Relaxed structures from a DFT study of these cases:
- (tert-butylimido)tris(dimethylamido)tantalum adsorbed on a full inhibitor layer of butanethiol (bound by BuSH → C4H9* + S* + ½ H2; 2.7 per nm²) on bare W(110)
- the reaction Ta(NtBu)(NMe2)3 → Ta(NtBu)(NMe2)2* + NMe2* (Ta(NtBu)(NMe2)3 = (tert-butylimido)tris(dimethylamido)tantalum) at a full inhibitor layer of butanethiol (bound by BuSH → C4H9* + S* + ½ H2; 2.7 per nm²) on bare W(110)
- the reaction Ta(NtBu)(NMe2)3 → C10H26N4Ta* + H* (by C-H scission; Ta(NtBu)(NMe2)3 = (tert-butylimido)tris(dimethylamido)tantalum) at a full inhibitor layer of butanethiol (bound by BuSH → C4H9* + S* + ½ H2; 2.7 per nm²) on bare W(110)
- the reaction [S]* + Ta(NtBu)(NMe2)3 → NMe2* + [S]Ta(NtBu)(NMe2)2* (Ta(NtBu)(NMe2)3 = (tert-butylimido)tris(dimethylamido)tantalum) at a full inhibitor layer of butanethiol (bound by BuSH → C4H9* + S* + ½ H2; 2.7 per nm²) on bare W(110)
- (tert-butylimido)tris(dimethylamido)tantalum adsorbed on a full inhibitor layer of butanethiol (bound by BuSH → C4H9* + S* + ½ H2; 2.7 per nm²), less one molecule per cell, on bare W(110)
- the reaction Ta(NtBu)(NMe2)3 → Ta(NtBu)(NMe2)2* + NMe2* (Ta(NtBu)(NMe2)3 = (tert-butylimido)tris(dimethylamido)tantalum) at a full inhibitor layer of butanethiol (bound by BuSH → C4H9* + S* + ½ H2; 2.7 per nm²), less one molecule per cell, on bare W(110)
- the reaction [S]* + Ta(NtBu)(NMe2)3 → NMe2* + [S]Ta(NtBu)(NMe2)2 (Ta(NtBu)(NMe2)3 = (tert-butylimido)tris(dimethylamido)tantalum) at a full inhibitor layer of butanethiol (bound by BuSH → C4H9* + S* + ½ H2; 2.7 per nm²), less one molecule per cell, on bare W(110)
- the reaction Ta(NtBu)(NMe2)3 → C10H26N4Ta* + H* (by C-H scission; Ta(NtBu)(NMe2)3 = (tert-butylimido)tris(dimethylamido)tantalum) at a full inhibitor layer of butanethiol (bound by BuSH → C4H9* + S* + ½ H2; 2.7 per nm²), less one molecule per cell, on bare W(110)

They can include metastable forms and reference structures, such as a clean host or a free molecule. Learned potentials proposed many of the starting structures, and made any amorphous part.

A slab (C26H63N4S4TaW84), relaxed in r2SCAN+rVV10 with the first 42 atoms held:
182
Lattice="12.9382 0 0 -5.9863 11.47 0 0 0 30" pbc="T T F"
W 3.862 0.273 6
W 11.586 0.819 6
W 6.373 1.365 6
W 1.159 1.912 6
W 8.883 2.458 6
W 3.669 3.004 6
W -1.545 3.55 6
W 6.179 4.096 6
W 0.965 4.643 6
W 8.69 5.189 6
W 3.476 5.735 6
W -1.738 6.281 6
W 5.986 6.827 6
W 0.772 7.374 6
W 8.497 7.92 6
W 3.283 8.466 6
W -1.931 9.012 6
W 5.793 9.558 6
W 0.579 10.104 6
W -4.635 10.651 6
W 3.09 11.197 6
W 0 0 8.235
W 7.724 0.546 8.235
W 2.51 1.092 8.235
W 10.235 1.639 8.235
W 5.021 2.185 8.235
W -0.193 2.731 8.235
W 7.531 3.277 8.235
W 2.317 3.823 8.235
W 10.042 4.37 8.235
W 4.828 4.916 8.235
W -0.386 5.462 8.235
W 7.338 6.008 8.235
W 2.124 6.554 8.235
W -3.09 7.101 8.235
W 4.635 7.647 8.235
W -0.579 8.193 8.235
W 7.145 8.739 8.235
W 1.931 9.285 8.235
W -3.283 9.832 8.235
W 4.441 10.378 8.235
W -0.772 10.924 8.235
W -1.548 3.561 10.429
W 3.884 0.261 10.452
W 11.585 0.831 10.477
W 6.371 1.354 10.472
W 1.164 1.909 10.471
W 8.89 2.464 10.479
W 3.678 3.014 10.48
W 6.183 4.105 10.515
W 0.993 4.635 10.451
W 8.692 5.192 10.496
W 3.48 5.724 10.493
W -1.744 6.279 10.466
W 5.974 6.828 10.476
W 0.769 7.365 10.489
W 8.476 7.934 10.457
W 3.269 8.47 10.462
W -1.928 9.015 10.487
W 5.791 9.584 10.461
W 0.582 10.095 10.463
W -4.639 10.667 10.479
W 3.093 11.197 10.48
W 7.792 0.481 12.628
W 2.562 1.101 12.575
W -0.24 2.778 12.601
W -0.353 5.443 12.621
W -3.142 7.19 12.624
W 4.692 7.697 12.611
W 7.16 8.77 12.598
W 4.46 10.377 12.641
W -0.771 10.914 12.648
W 0.025 0.034 12.722
W 10.257 1.668 12.689
W 5.06 2.122 12.739
W 7.528 3.219 12.659
W 2.317 3.847 12.699
W 10.026 4.403 12.703
W 4.752 4.848 12.732
W 2.072 6.546 12.7
W -0.631 8.208 12.666
W 1.928 9.18 12.663
W -3.317 9.863 12.727
W 7.368 6.073 12.756
H 5.869 3.472 13.753
S -1.684 6.398 14.346
C 9.484 0.376 14.389
S 1.255 2.058 14.355
C -5.11 9.96 14.394
H 10.516 2.38 14.532
S 8.362 4.556 14.453
S 5.558 6.389 14.486
C 2.094 7.856 14.643
H -0.972 11.147 14.596
H 8.399 0.202 14.659
C 4.995 0.833 14.661
H 2.458 8.933 14.675
H -2.854 10.053 14.688
H 4.002 10.89 14.709
H 7.195 10.855 14.695
H 7.189 9.11 14.751
H 3.015 7.36 14.994
H 3.987 0.925 15.093
C 10.015 1.557 15.187
C -3.852 9.965 15.252
H 6.946 1.523 15.365
H -3.748 7.841 15.463
H 0.198 8.421 15.483
H 9.17 2.124 15.586
H 3.715 2.953 15.627
H 5.391 3.774 15.732
C 1.031 7.751 15.731
H 11.898 0.756 15.83
C 6.022 1.104 15.78
H 1.913 5.157 15.828
H 0.597 6.75 15.766
C 4.325 3.807 15.909
H 0.773 10.571 15.947
H -3.816 10.883 15.851
H 4.231 8.829 15.976
H -0.92 3.253 16.06
C -3.725 8.719 16.115
H 5.524 10.008 16.176
C 11.063 1.317 16.262
H -1.595 8.92 16.282
H 5.627 1.868 16.455
N 3.83 4.8 16.568
C 0.351 11.334 16.613
C 2.383 4.775 16.744
C 4.876 9.306 16.716
C -1.374 2.634 16.84
H 8.332 8.635 16.753
H 2.028 3.752 16.889
C -2.454 8.741 16.932
H 9.256 5.58 17.033
H -0.587 10.917 16.993
H 10.627 0.694 17.05
H 8.005 3.327 17.102
C 1.601 8.112 17.098
H 2.019 9.121 17.053
H 10.743 3.204 17.279
Ta 5.242 6.395 17.259
H 2.452 7.452 17.307
H 8.223 0.575 17.423
H -2.281 7.795 17.441
N 5.674 8.33 17.424
H 4.244 9.895 17.398
H -0.622 2.464 17.615
H 2.095 5.393 17.591
H -2.475 9.537 17.684
C 7.282 0.14 17.774
N 6.703 5.543 17.769
H 7.111 9.796 17.927
C 9.09 5.654 18.109
H -0.196 8.747 18.126
C 7.847 3.468 18.173
C 0.602 8.014 18.239
H 0.136 7.024 18.271
H 1.53 10.702 18.331
H 6.9 2.998 18.442
H 9.035 6.71 18.377
C 6.54 8.978 18.389
H 6.84 0.848 18.476
C 7.786 4.957 18.505
H 9.941 5.21 18.632
H 8.65 2.969 18.723
H 7.236 8.262 18.825
N 4.134 6.354 18.945
H 4.272 4.259 19.109
H 1.079 8.193 19.204
H 3.76 8.413 19.204
H 5.946 9.424 19.199
C 3.927 5.121 19.68
C 3.792 7.488 19.779
H 2.862 4.974 19.912
C 7.547 5.138 20.01
H 2.805 7.343 20.237
H 6.654 4.596 20.322
H 7.41 6.194 20.25
H 8.4 4.759 20.579
H 4.467 5.132 20.639
H 4.51 7.615 20.604

A slab (C16H36S4W84), relaxed in r2SCAN+rVV10 with the first 42 atoms held:
140
Lattice="12.9382 0 0 -5.9863 11.47 0 0 0 25" pbc="T T F"
W 3.862 0.273 6
W 11.586 0.819 6
W 6.373 1.365 6
W 1.159 1.912 6
W 8.883 2.458 6
W 3.669 3.004 6
W -1.545 3.55 6
W 6.179 4.096 6
W 0.965 4.643 6
W 8.69 5.189 6
W 3.476 5.735 6
W -1.738 6.281 6
W 5.986 6.827 6
W 0.772 7.374 6
W 8.497 7.92 6
W 3.283 8.466 6
W -1.931 9.012 6
W 5.793 9.558 6
W 0.579 10.104 6
W -4.635 10.651 6
W 3.09 11.197 6
W 0 0 8.235
W 7.724 0.546 8.235
W 2.51 1.092 8.235
W 10.235 1.639 8.235
W 5.021 2.185 8.235
W -0.193 2.731 8.235
W 7.531 3.277 8.235
W 2.317 3.823 8.235
W 10.042 4.37 8.235
W 4.828 4.916 8.235
W -0.386 5.462 8.235
W 7.338 6.008 8.235
W 2.124 6.554 8.235
W -3.09 7.101 8.235
W 4.635 7.647 8.235
W -0.579 8.193 8.235
W 7.145 8.739 8.235
W 1.931 9.285 8.235
W -3.283 9.832 8.235
W 4.441 10.378 8.235
W -0.772 10.924 8.235
W -1.536 3.537 10.412
W 0.574 10.114 10.445
W 3.871 0.267 10.471
W 11.588 0.82 10.472
W 6.368 1.364 10.469
W 1.163 1.906 10.476
W 8.883 2.451 10.478
W 3.67 2.985 10.495
W 6.186 4.108 10.493
W 0.978 4.636 10.463
W 8.703 5.194 10.464
W 3.473 5.752 10.496
W -1.742 6.284 10.492
W 5.968 6.834 10.464
W 0.769 7.369 10.482
W 8.483 7.916 10.482
W 3.268 8.472 10.46
W -1.945 9.004 10.492
W 5.784 9.557 10.474
W -4.628 10.658 10.496
W 3.09 11.202 10.472
W 7.788 0.516 12.646
W -0.197 2.739 12.62
W 7.549 3.239 12.635
W 10.057 4.314 12.594
W -0.429 5.45 12.638
W 7.137 8.752 12.637
W 1.915 9.244 12.604
W 4.457 10.406 12.634
W -0.78 10.925 12.62
W 2.579 1.084 12.694
W 10.277 1.625 12.697
W 5.083 2.204 12.724
W 2.343 3.871 12.651
W 4.781 4.879 12.651
W 7.33 6.059 12.69
W 2.094 6.56 12.712
W -3.118 7.097 12.718
W 4.626 7.703 12.728
W -0.591 8.264 12.654
W -3.339 9.79 12.734
W -5.948 11.446 12.671
C 9.479 0.355 14.39
C 4.38 0.889 14.398
S 1.392 2.455 14.405
S 8.527 4.697 14.382
S 5.647 6.253 14.433
S -1.387 6.823 14.417
C 2.72 7.926 14.434
C -5.093 9.954 14.434
H 10.585 2.301 14.591
H 5.52 2.819 14.611
H 1.65 5.936 14.574
H 2.237 8.935 14.644
H 8.382 0.216 14.65
H 3.313 0.734 14.689
H -2.831 9.839 14.713
H 3.959 10.845 14.71
H -5.669 10.891 14.704
H -1.119 11.378 14.689
H 3.749 8.062 14.828
H 7.173 9.145 14.819
C 10.042 1.496 15.223
C 4.943 2.022 15.237
C 1.98 6.855 15.216
C -3.822 9.941 15.285
H 1.011 7.249 15.533
H 9.218 2.082 15.641
H 4.123 2.607 15.662
H 11.89 0.595 15.811
H 6.753 1.047 15.804
H -3.87 7.858 15.807
H -3.711 10.91 15.781
H 3.613 5.706 16.012
C 11.06 1.126 16.29
C 5.943 1.593 16.301
H -0.906 3.059 16.313
C -3.782 8.821 16.321
H 6.998 3.48 16.43
C 2.718 6.21 16.383
H 1.508 4.418 16.463
H -1.627 8.806 16.521
H 10.594 0.425 16.991
H 5.444 0.879 16.966
C 11.575 2.36 17.018
H 8.273 8.923 16.962
C 6.492 2.771 17.09
C 1.825 5.227 17.126
H 3.057 7.007 17.055
C -2.513 8.875 17.157
H 10.76 2.882 17.525
H 0.925 5.718 17.504
H 5.69 3.308 17.601
H -2.455 9.809 17.721
H -0.611 2.099 17.765
H 7.209 2.442 17.845
H -2.474 8.049 17.868
H 2.348 4.781 17.973

A slab (C16H36S4W84), relaxed in r2SCAN+rVV10 with the first 42 atoms held:
140
Lattice="12.9382 0 0 -5.9863 11.47 0 0 0 25" pbc="T T F"
W 3.862 0.273 6
W 11.586 0.819 6
W 6.373 1.365 6
W 1.159 1.912 6
W 8.883 2.458 6
W 3.669 3.004 6
W -1.545 3.55 6
W 6.179 4.096 6
W 0.965 4.643 6
W 8.69 5.189 6
W 3.476 5.735 6
W -1.738 6.281 6
W 5.986 6.827 6
W 0.772 7.374 6
W 8.497 7.92 6
W 3.283 8.466 6
W -1.931 9.012 6
W 5.793 9.558 6
W 0.579 10.104 6
W -4.635 10.651 6
W 3.09 11.197 6
W 0 0 8.235
W 7.724 0.546 8.235
W 2.51 1.092 8.235
W 10.235 1.639 8.235
W 5.021 2.185 8.235
W -0.193 2.731 8.235
W 7.531 3.277 8.235
W 2.317 3.823 8.235
W 10.042 4.37 8.235
W 4.828 4.916 8.235
W -0.386 5.462 8.235
W 7.338 6.008 8.235
W 2.124 6.554 8.235
W -3.09 7.101 8.235
W 4.635 7.647 8.235
W -0.579 8.193 8.235
W 7.145 8.739 8.235
W 1.931 9.285 8.235
W -3.283 9.832 8.235
W 4.441 10.378 8.235
W -0.772 10.924 8.235
W 6.372 1.355 10.446
W -1.552 3.554 10.445
W 6.206 4.091 10.44
W 0.985 4.629 10.448
W 3.862 0.257 10.471
W 11.581 0.827 10.484
W 1.167 1.92 10.492
W 8.902 2.461 10.489
W 3.677 2.992 10.493
W 8.699 5.197 10.504
W 3.478 5.732 10.475
W -1.743 6.288 10.484
W 5.977 6.829 10.463
W 0.748 7.385 10.458
W 8.473 7.937 10.461
W 3.287 8.458 10.475
W -1.949 9.012 10.478
W 5.783 9.563 10.478
W 0.57 10.086 10.478
W -4.642 10.675 10.495
W 3.091 11.189 10.482
W 7.765 0.541 12.638
W 5.054 2.191 12.649
W -0.175 2.734 12.638
W 7.505 3.213 12.625
W 4.884 4.848 12.605
W -0.338 5.447 12.604
W 2.084 6.547 12.613
W -3.119 7.185 12.645
W 7.099 8.665 12.626
W -0.811 10.946 12.604
W 2.571 1.124 12.721
W 10.27 1.638 12.714
W 2.345 3.87 12.716
W 10.081 4.381 12.728
W 7.36 6.026 12.683
W 4.619 7.657 12.689
W 1.842 9.241 12.662
W -3.341 9.81 12.738
W 4.371 10.333 12.656
W -5.967 11.442 12.66
W -0.569 8.194 12.781
C 9.43 0.355 14.381
C 4.436 0.964 14.438
S 8.283 4.576 14.419
S 3.616 5.856 14.353
S -1.705 6.32 14.371
C -5.096 9.962 14.361
S 1.378 2.431 14.456
H 8.324 0.261 14.644
H 10.592 2.275 14.604
H 1.581 9.431 14.636
H 3.368 0.737 14.693
C 0.624 8.789 14.697
H 7.189 9.097 14.693
H -2.847 9.877 14.697
H 3.87 10.825 14.705
H 7.215 10.857 14.667
H -1.062 11.434 14.658
C 10.021 1.47 15.224
H -0.022 9.547 15.152
H 5.896 2.33 15.332
H 1.221 6.772 15.286
C -3.858 9.947 15.252
C 4.888 1.95 15.543
H 4.215 2.811 15.508
H 9.214 2.077 15.645
H -3.952 7.856 15.718
H 11.846 0.516 15.803
C 0.952 7.727 15.752
H -3.769 10.91 15.764
H 2.983 8.32 16.098
C 11.025 1.056 16.288
H 0.051 7.517 16.337
C -3.832 8.802 16.257
H -0.891 2.963 16.368
H -1.684 8.703 16.412
H -0.003 10.989 16.55
C 2.075 8.154 16.693
H 8.234 8.907 16.912
H 10.538 0.35 16.969
C 4.873 1.353 16.955
C 11.563 2.259 17.049
H 3.906 0.865 17.128
H 6.98 0.873 17.082
C -2.55 8.796 17.071
H 1.819 9.12 17.148
C 6.013 0.38 17.222
H 2.611 6.158 17.33
H 10.755 2.788 17.56
H -2.438 9.719 17.645
H 4.931 2.18 17.669
H -0.64 1.96 17.797
C 2.348 7.12 17.776
H -2.525 7.957 17.768
H -0.009 11.463 18.242
H 1.464 6.965 18.4
H 3.17 7.424 18.426

A slab (C26H63N4S4TaW84), relaxed in r2SCAN+rVV10 with the first 42 atoms held:
182
Lattice="12.9382 0 0 -5.9863 11.47 0 0 0 30" pbc="T T F"
W 3.862 0.273 6
W 11.586 0.819 6
W 6.373 1.365 6
W 1.159 1.912 6
W 8.883 2.458 6
W 3.669 3.004 6
W -1.545 3.55 6
W 6.179 4.096 6
W 0.965 4.643 6
W 8.69 5.189 6
W 3.476 5.735 6
W -1.738 6.281 6
W 5.986 6.827 6
W 0.772 7.374 6
W 8.497 7.92 6
W 3.283 8.466 6
W -1.931 9.012 6
W 5.793 9.558 6
W 0.579 10.104 6
W -4.635 10.651 6
W 3.09 11.197 6
W 0 0 8.235
W 7.724 0.546 8.235
W 2.51 1.092 8.235
W 10.235 1.639 8.235
W 5.021 2.185 8.235
W -0.193 2.731 8.235
W 7.531 3.277 8.235
W 2.317 3.823 8.235
W 10.042 4.37 8.235
W 4.828 4.916 8.235
W -0.386 5.462 8.235
W 7.338 6.008 8.235
W 2.124 6.554 8.235
W -3.09 7.101 8.235
W 4.635 7.647 8.235
W -0.579 8.193 8.235
W 7.145 8.739 8.235
W 1.931 9.285 8.235
W -3.283 9.832 8.235
W 4.441 10.378 8.235
W -0.772 10.924 8.235
W 3.876 0.26 10.448
W 1.155 1.9 10.447
W -1.549 3.559 10.396
W 3.286 8.462 10.45
W 5.806 9.568 10.442
W 11.59 0.817 10.469
W 6.381 1.381 10.466
W 8.888 2.46 10.483
W 3.682 3.013 10.502
W 6.196 4.119 10.514
W 0.974 4.639 10.454
W 8.693 5.198 10.495
W 3.467 5.718 10.511
W -1.742 6.291 10.5
W 5.975 6.798 10.481
W 0.762 7.395 10.476
W 8.484 7.91 10.474
W -1.944 9.008 10.483
W 0.589 10.095 10.468
W -4.629 10.674 10.499
W 3.087 11.19 10.467
W 7.77 0.549 12.636
W 10.259 1.602 12.646
W -0.263 2.78 12.571
W 10.062 4.287 12.621
W -0.417 5.462 12.638
W 4.624 7.739 12.58
W 7.126 8.697 12.575
W 4.409 10.378 12.612
W -0.805 10.957 12.568
W 0.079 0.029 12.715
W 2.643 1.086 12.663
W 5.065 2.214 12.676
W 7.534 3.231 12.676
W 2.257 3.748 12.667
W 2.111 6.546 12.653
W -3.123 7.13 12.688
W -0.57 8.251 12.747
W 1.87 9.22 12.717
W -3.339 9.78 12.719
W 4.797 4.91 12.835
W 7.278 6.037 12.866
S 1.071 1.939 14.346
C -5.088 9.937 14.326
C 9.588 0.269 14.388
C 4.4 0.913 14.404
S -1.501 6.687 14.426
S 8.635 4.634 14.513
S 2.915 5.164 14.459
H 3.795 10.601 14.485
H 3.316 0.652 14.584
N 5.835 5.803 14.557
H 5.114 7.888 14.58
H 7.195 9.065 14.627
H 7.198 10.814 14.649
H -1.105 11.356 14.562
H 8.5 0.298 14.707
C 0.826 9.01 14.692
H -0.304 9.082 14.681
H -2.871 9.781 14.761
H 1.017 10.067 14.949
H 11.302 1.408 15.097
C 5.345 7.009 15.227
H 6.266 3.884 15.315
C -3.886 9.91 15.268
C 10.441 0.877 15.527
C 4.788 1.725 15.65
H 5.853 1.956 15.575
H 4.242 2.671 15.614
H 1.336 7.085 15.583
C 5.94 4.853 15.674
H -1.294 3.563 15.849
H 4.451 6.788 15.815
H 8.846 7.834 15.754
H 3.277 8.658 15.843
H -3.8 10.88 15.768
H 6.126 7.409 15.888
C 1.204 8.13 15.882
H 5.319 10.411 15.889
H 9.871 1.623 16.079
H 4.956 4.739 16.146
H -0.033 4.763 16.069
C -4.012 8.788 16.288
H 6.636 5.233 16.432
H -0.857 10.474 16.52
C 5.008 11.281 16.484
C -0.761 4.146 16.609
H 0.384 8.141 16.614
C 2.461 8.633 16.574
H 0.077 0.57 16.664
H 7.412 2.649 16.679
H -1.926 8.538 16.799
H 7.972 8.934 16.805
Ta 9.397 4.672 16.928
H 2.299 9.675 16.878
C 4.528 1.042 16.995
H 6.441 0.033 17.059
H 3.463 0.791 17.082
H 4.204 10.922 17.136
C -0.601 11.274 17.215
C 12.178 0.292 17.311
H 8.147 1.169 17.284
H -0.223 3.446 17.26
C -2.88 8.741 17.293
N -1.68 4.976 17.384
C 7.926 2.215 17.542
H 2.98 6.748 17.516
H 4.731 1.775 17.785
N 9.155 2.926 17.822
H -0.304 6.496 17.822
C 2.846 7.8 17.788
H -2.792 9.684 17.837
H 11.926 1.175 17.9
N 8.508 5.806 17.982
H -3.056 7.938 18.007
H 6.535 10.986 18
H 6.283 7.337 18.084
H 3.775 8.151 18.243
H -0.713 10.874 18.225
C -0.99 5.815 18.337
H 7.233 2.215 18.394
H 6.09 4.818 18.642
H 2.064 7.841 18.551
H 7.611 8.277 18.791
H -1.705 6.394 18.915
C 6.942 7.431 18.949
H 9.982 1.359 18.951
C 9.799 2.439 19.022
H -0.392 5.2 19.023
H 10.752 2.945 19.176
C 7.74 6.14 19.16
C 6.766 4.996 19.481
H 7.321 4.079 19.682
H 6.325 7.64 19.827
H 9.171 2.606 19.909
H -3.558 7.159 20.16
C 8.698 6.326 20.343
H 6.166 5.24 20.361
H 9.289 5.421 20.497
H 8.139 6.539 21.258

A slab (C18H42NS3W84), relaxed in r2SCAN+rVV10 with the first 42 atoms held:
148
Lattice="12.9382 0 0 -5.9863 11.47 0 0 0 30" pbc="T T F"
W 3.862 0.273 6
W 11.586 0.819 6
W 6.373 1.365 6
W 1.159 1.912 6
W 8.883 2.458 6
W 3.669 3.004 6
W -1.545 3.55 6
W 6.179 4.096 6
W 0.965 4.643 6
W 8.69 5.189 6
W 3.476 5.735 6
W -1.738 6.281 6
W 5.986 6.827 6
W 0.772 7.374 6
W 8.497 7.92 6
W 3.283 8.466 6
W -1.931 9.012 6
W 5.793 9.558 6
W 0.579 10.104 6
W -4.635 10.651 6
W 3.09 11.197 6
W 0 0 8.235
W 7.724 0.546 8.235
W 2.51 1.092 8.235
W 10.235 1.639 8.235
W 5.021 2.185 8.235
W -0.193 2.731 8.235
W 7.531 3.277 8.235
W 2.317 3.823 8.235
W 10.042 4.37 8.235
W 4.828 4.916 8.235
W -0.386 5.462 8.235
W 7.338 6.008 8.235
W 2.124 6.554 8.235
W -3.09 7.101 8.235
W 4.635 7.647 8.235
W -0.579 8.193 8.235
W 7.145 8.739 8.235
W 1.931 9.285 8.235
W -3.283 9.832 8.235
W 4.441 10.378 8.235
W -0.772 10.924 8.235
W 6.373 1.362 10.445
W -1.567 3.565 10.44
W 0.987 4.633 10.447
W 3.868 0.254 10.456
W 11.584 0.826 10.486
W 1.157 1.907 10.469
W 8.888 2.456 10.474
W 3.683 3.007 10.508
W 6.193 4.101 10.469
W 8.702 5.207 10.465
W 3.47 5.716 10.51
W -1.736 6.296 10.474
W 5.974 6.804 10.48
W 0.76 7.391 10.474
W 8.481 7.935 10.455
W 3.292 8.458 10.47
W -1.945 9.005 10.483
W 5.794 9.576 10.468
W 0.585 10.081 10.471
W -4.637 10.681 10.507
W 3.094 11.187 10.483
W 7.749 0.52 12.62
W -0.21 2.764 12.591
W 7.556 3.273 12.57
W 10.045 4.372 12.627
W -0.35 5.442 12.601
W 4.606 7.747 12.615
W 7.098 8.705 12.592
W -0.811 10.926 12.58
W 0.061 0.031 12.747
W 2.64 1.091 12.682
W 10.249 1.658 12.707
W 5.075 2.163 12.657
W 2.316 3.775 12.705
W 7.328 6.053 12.698
W 2.121 6.519 12.657
W -3.165 7.111 12.652
W -0.587 8.186 12.741
W 1.848 9.198 12.734
W -3.339 9.782 12.726
W 4.397 10.383 12.657
W 4.927 4.837 12.807
C 9.403 0.364 14.369
C 4.45 0.889 14.427
S 1.098 1.936 14.392
S 3.149 5.257 14.444
S -1.807 6.132 14.373
C -5.086 9.899 14.37
N 6.331 5.442 14.5
H 8.292 0.274 14.623
H -1.091 11.319 14.593
H 3.37 0.685 14.66
H 10.583 2.257 14.652
H 7.274 3.514 14.735
H -0.348 8.8 14.7
C 0.795 8.847 14.705
H 7.19 9.036 14.675
H -2.845 9.799 14.724
H 3.834 10.831 14.693
H 7.221 10.782 14.699
H 5.373 7.285 14.984
H 0.894 9.896 15.025
C 9.993 1.463 15.249
C 7.002 4.422 15.31
C -3.851 9.863 15.269
H 6.015 1.925 15.484
C 5.893 6.454 15.474
H 1.267 6.894 15.545
C 4.945 1.739 15.613
H 4.438 2.708 15.57
H 3.355 8.256 15.591
H 9.184 2.062 15.677
H -3.995 7.766 15.652
H 11.765 0.43 15.849
H 7.924 4.823 15.752
H -3.769 10.811 15.811
C 1.253 7.944 15.851
H 6.756 6.878 16.001
H 6.344 4.062 16.111
H 5.214 6.008 16.208
C -3.864 8.684 16.237
C 10.96 0.997 16.327
C 2.617 8.343 16.397
H -0.889 2.864 16.457
H -1.727 8.465 16.451
H -0.472 10.586 16.594
H 0.524 8.008 16.674
H 2.593 9.406 16.674
H 8.19 8.788 16.877
H 10.43 0.301 16.988
C 4.729 1.11 16.994
H 3.684 0.79 17.092
C 11.531 2.164 17.117
C -2.608 8.591 17.083
H 6.715 0.268 17.174
H 3.046 6.445 17.338
C -0.314 11.42 17.28
H 10.738 2.714 17.631
C 3.034 7.506 17.597
H 4.879 1.89 17.748
H -2.468 9.491 17.687
H -2.65 7.734 17.757
H -0.692 1.825 17.868
H 4.031 7.778 17.952
H -0.444 11.035 18.293
H 2.337 7.635 18.429

A molecule (C8H21N3STa, net moment 1 μB), relaxed in r2SCAN+rVV10:
34
C8H21N3STa
S 0.064 0.954 -2.948
Ta 0.449 -0.104 -0.994
C -2.568 0.043 1.85
C -1.957 1.018 0.835
C -3.049 1.523 -0.126
C -1.314 2.208 1.56
N -0.983 0.339 0.051
H -3.334 0.543 2.447
H -1.797 -0.337 2.522
H -3.024 -0.802 1.332
H -3.508 0.684 -0.649
H -2.614 2.194 -0.866
H -3.817 2.055 0.439
H -0.902 2.911 0.834
H -2.051 2.731 2.173
H -0.506 1.862 2.207
C 3.253 -0.221 0.324
N 2.148 0.571 -0.171
C 2.361 1.995 0.003
H 3.061 -1.284 0.177
H 3.411 -0.045 1.397
H 4.185 0.043 -0.191
H 1.521 2.561 -0.402
H 2.472 2.247 1.066
H 3.271 2.319 -0.518
C -0.271 -3.1 -0.536
N 0.541 -2.064 -1.139
C 1.423 -2.576 -2.177
H -0.924 -2.669 0.221
H -0.892 -3.604 -1.288
H 0.36 -3.863 -0.063
H 2.013 -1.767 -2.62
H 2.123 -3.315 -1.765
H 0.857 -3.05 -2.988
